Relaxed structures: R-3c LaAlO3(01-12) on I41/amd TiO2(112)

1 cell of LaAlO3(01-12) on 1 of TiO2(112), with [01-1-1] along [1-10]; the film is strained by +2.1% and +0.3% in the plane and −0.7% along its normal. The learned potential PET-MAD placed the film on the substrate, for up to three pairs of terminations. DFT then relaxed up to 6 Å on each side of the interface, with the rest of the substrate held and the rest of the film rigid, and the same atoms of each slab alone.

The strained slab of R-3c LaAlO3(01-12) alone (10 Al, 10 La and 30 O atoms), relaxed in r2SCAN+rVV10:
50
Lattice="5.3533 0 0 0 5.4594 0 0 0 32" pbc="T T F"
O 4.098 5.388 6.58
La 4.096 2.055 6.861
O 0.074 3.539 8.328
O 2.775 3.524 8.322
Al 4.094 4.93 8.341
O 0.086 1.001 8.621
O 2.733 0.988 8.611
Al 1.419 2.323 8.682
O 4.082 4.835 10.291
La 1.422 5.043 10.265
La 4.099 2.304 10.407
O 1.419 2.511 10.438
O 0.132 0.866 12.105
O 2.808 0.987 12.124
Al 4.089 5.022 12.225
Al 1.413 2.31 12.266
O 0.011 3.605 12.35
O 2.69 3.732 12.357
O 1.405 2.147 14.121
La 4.087 2.295 14.121
La 1.411 5.042 14.119
O 4.09 5.191 14.121
O 2.814 3.601 15.885
O 0.135 3.735 15.891
Al 1.407 2.304 15.997
Al 4.083 5.034 15.998
O 2.678 0.875 16.103
O 0.003 1.002 16.11
La 4.078 2.313 17.872
O 1.404 2.462 17.874
O 4.071 4.876 17.874
La 1.4 5.025 17.875
O 0.127 0.871 19.638
O 2.802 1.005 19.644
Al 1.396 2.304 19.751
Al 4.073 5.033 19.75
O 5.344 3.605 19.856
O 2.669 3.732 19.863
O 1.392 2.103 21.555
La 4.061 2.295 21.583
La 1.384 5.022 21.724
O 4.077 5.213 21.693
Al 1.389 2.272 23.309
O 0.081 3.614 23.391
O 2.732 3.586 23.384
O 2.724 1.048 23.648
O 0.019 1.084 23.646
Al 4.065 5.16 23.64
La 4.07 2.61 25.138
O 4.071 4.712 25.406
